Relaxed surfaces of Y2GeO5 (Pnma)

Miller indices refer to the conventional cell with roughly a = 10.3 Å, b = 3.7 Å, c = 11.0 Å. A slab's termination, or an adsorbate's site, needn't be the most stable one. Unless it was free, the lattice is the bulk crystal's, which may come from another functional.

A (210) slab (16 Ge, 80 O and 32 Y atoms), relaxed in r2SCAN:
128
Lattice="11.0101 0 0 0 12.6544 0 0 0 26.0268" pbc="T T F"
O 2.866 1.595 7.6
O 2.639 7.922 7.6
O 6.828 1.535 7.71
O 9.687 7.863 7.71
O 10.731 1.331 7.798
O 5.784 7.658 7.798
O 7.341 4.61 7.892
O 9.174 10.937 7.892
O 1.148 4.786 7.972
O 4.357 11.113 7.972
Ge 1.357 1.05 8.351
Ge 4.148 7.377 8.351
Y 4.903 0.571 8.459
Y 3.021 3.774 8.511
Y 0.602 6.898 8.459
Y 2.484 10.101 8.511
Y 8.601 0.296 8.567
Y 7.914 6.624 8.567
Ge 6.894 3.12 8.652
Y 10.442 3.581 8.717
Ge 9.621 9.448 8.652
Y 6.073 9.909 8.717
O 5.094 2.899 9.008
O 0.411 9.226 9.008
O 3.8 5.876 9.163
O 1.705 12.203 9.163
O 8.535 2.513 9.285
O 7.98 8.841 9.285
O 9.845 5.68 9.388
O 6.671 12.007 9.388
O 1.351 2.436 9.524
O 4.154 8.763 9.524
O 4.348 0.64 10.678
O 2.966 3.815 10.733
O 6.838 3.776 10.668
O 1.157 6.967 10.678
O 2.54 10.142 10.733
O 9.677 10.103 10.668
O 9.26 0.392 10.775
O 7.255 6.719 10.775
O 10.636 3.48 10.962
O 5.879 9.808 10.962
Ge 1.364 3.149 11.323
Ge 4.141 9.477 11.323
Y 4.931 2.768 11.411
Y 3.101 6.006 11.424
Y 0.574 9.096 11.411
Y 2.404 12.334 11.424
Y 8.563 2.488 11.566
Y 10.391 5.743 11.605
Y 7.952 8.815 11.566
Y 6.124 12.07 11.605
Ge 6.872 5.322 11.752
Ge 9.643 11.649 11.752
O 5.114 5.029 12.057
O 0.391 11.357 12.057
O 6.648 1.522 12.34
O 1.729 1.743 12.265
O 8.486 4.677 12.316
O 9.867 7.85 12.34
O 3.776 8.071 12.265
O 8.029 11.005 12.316
O 1.335 4.669 12.411
O 4.17 10.996 12.411
O 6.84 5.977 13.616
O 9.675 12.304 13.616
O 4.362 2.796 13.686
O 2.981 5.968 13.711
O 1.143 9.123 13.686
O 2.524 12.295 13.711
O 9.281 2.574 13.762
O 7.234 8.902 13.762
O 10.619 5.616 13.97
O 5.896 11.943 13.97
Ge 1.367 5.324 14.275
Ge 4.138 11.651 14.275
Y 4.886 4.902 14.422
Y 0.619 11.229 14.422
Y 2.447 1.83 14.461
Y 3.058 8.157 14.461
Y 6.079 1.55 14.616
Y 8.606 4.639 14.603
Y 10.436 7.877 14.616
Y 7.909 10.966 14.603
Ge 9.646 1.169 14.704
Ge 6.869 7.496 14.704
O 0.374 0.837 15.065
O 5.131 7.165 15.065
O 8.045 0.503 15.294
O 6.662 3.678 15.349
O 1.75 3.926 15.252
O 8.471 6.83 15.294
O 9.853 10.005 15.349
O 3.755 10.253 15.252
O 4.172 0.542 15.359
O 1.333 6.869 15.359
O 9.659 1.882 16.502
O 6.856 8.209 16.502
O 4.34 4.966 16.639
O 1.165 11.293 16.639
O 2.475 1.804 16.741
O 3.03 8.132 16.741
O 9.305 4.769 16.864
O 7.21 11.097 16.864
O 5.916 1.419 17.019
O 10.599 7.746 17.019
Y 0.568 0.736 17.31
Y 4.937 7.064 17.31
Ge 4.116 1.198 17.375
Ge 1.389 7.525 17.375
Y 7.989 0.544 17.516
Y 2.409 4.022 17.46
Y 8.526 6.871 17.516
Y 3.096 10.349 17.46
Y 6.107 3.747 17.568
Y 10.408 10.074 17.568
Ge 9.654 3.268 17.675
Ge 6.862 9.595 17.675
O 6.653 5.859 18.055
O 1.836 6.035 18.135
O 9.862 12.186 18.055
O 3.669 12.362 18.135
O 0.279 2.987 18.229
O 5.226 9.314 18.229
O 4.182 2.783 18.317
O 1.323 9.11 18.317
O 8.144 2.723 18.427
O 8.371 9.05 18.427

A (110) slab (12 Ge, 60 O and 24 Y atoms), relaxed in r2SCAN:
96
Lattice="10.9158 0 0 0 11.0101 0 0 0 25.7901" pbc="T T F"
O 6.94 1.165 7.825
O 6.858 7.121 7.827
Y 8.072 3.038 8.213
O 9.011 5.171 8.209
O 9.314 8.379 8.317
Y 8.318 10.47 8.312
O 3.88 2.645 8.402
Ge 8.436 6.83 8.43
O 9.555 1.371 8.626
O 4.132 5.771 8.554
O 3.944 9.713 8.554
Y 5.086 0.63 8.948
Ge 4.599 4.144 9.001
Y 5.274 7.927 9.032
O 6.274 3.796 9.363
O 6.545 9.853 9.474
O 1.059 9.33 9.558
O 0.947 4.332 9.694
Y 2.029 2.461 9.902
Ge 2.702 9.667 9.92
Y 2.299 6.032 10.053
O 3.06 0.459 10.158
O 8.631 6.788 10.248
O 8.7 3.036 10.288
O 3.4 7.969 10.317
O 9.098 10.601 10.375
Ge 9.53 1.373 10.487
O 3.633 4.129 10.528
Y 10.244 8.577 10.606
Y 9.962 4.905 10.65
O 5.685 1.165 11.093
O 0.195 1.733 11.122
O 0.406 6.668 11.202
O 5.887 7.25 11.164
Y 6.786 3.111 11.591
Y 7.116 10.398 11.642
Ge 7.471 6.865 11.797
O 2.678 9.706 11.931
O 7.874 5.124 11.951
O 8.296 8.457 12.039
O 8.377 1.346 12.056
O 2.619 2.537 12.058
O 3.001 5.877 12.182
Y 3.86 0.617 12.4
Ge 3.406 4.137 12.468
Y 4.145 7.941 12.508
O 10.737 9.256 12.79
O 10.465 4.369 12.858
O 5.282 9.874 12.932
O 5.011 3.751 13
Y 0.687 2.436 13.282
Ge 1.426 9.642 13.322
Y 0.972 6.122 13.39
O 1.831 0.371 13.609
O 7.371 6.851 13.734
O 2.213 8.042 13.732
O 7.452 2.952 13.751
O 7.874 10.629 13.839
O 2.154 4.201 13.86
Ge 8.277 1.359 13.994
Y 8.632 4.893 14.148
Y 8.962 8.616 14.2
O 4.426 1.163 14.588
O 9.861 1.745 14.626
O 10.063 6.67 14.697
O 4.637 7.238 14.668
Y 5.786 10.41 15.14
Y 5.504 3.072 15.185
Ge 6.218 6.878 15.303
O 1.199 9.634 15.262
O 6.65 5.096 15.415
O 7.117 1.283 15.542
O 1.432 2.464 15.474
O 7.047 8.541 15.502
O 1.773 5.964 15.632
Y 2.533 0.527 15.737
Ge 2.13 4.162 15.87
Y 2.803 7.966 15.888
O 3.886 9.837 16.096
O 3.774 3.825 16.232
O 9.203 4.348 16.316
O 9.474 9.301 16.427
Y 10.473 2.422 16.758
Y 10.662 6.135 16.843
Ge 0.233 9.649 16.789
O 0.7 0.266 17.236
O 0.888 4.208 17.237
O 6.193 6.876 17.164
Ge 7.312 1.325 17.36
O 0.952 8.15 17.388
O 6.434 2.874 17.473
Y 7.43 4.965 17.478
Y 7.676 8.543 17.577
O 6.737 10.676 17.581
O 8.89 1.616 17.963
O 8.808 6.67 17.965
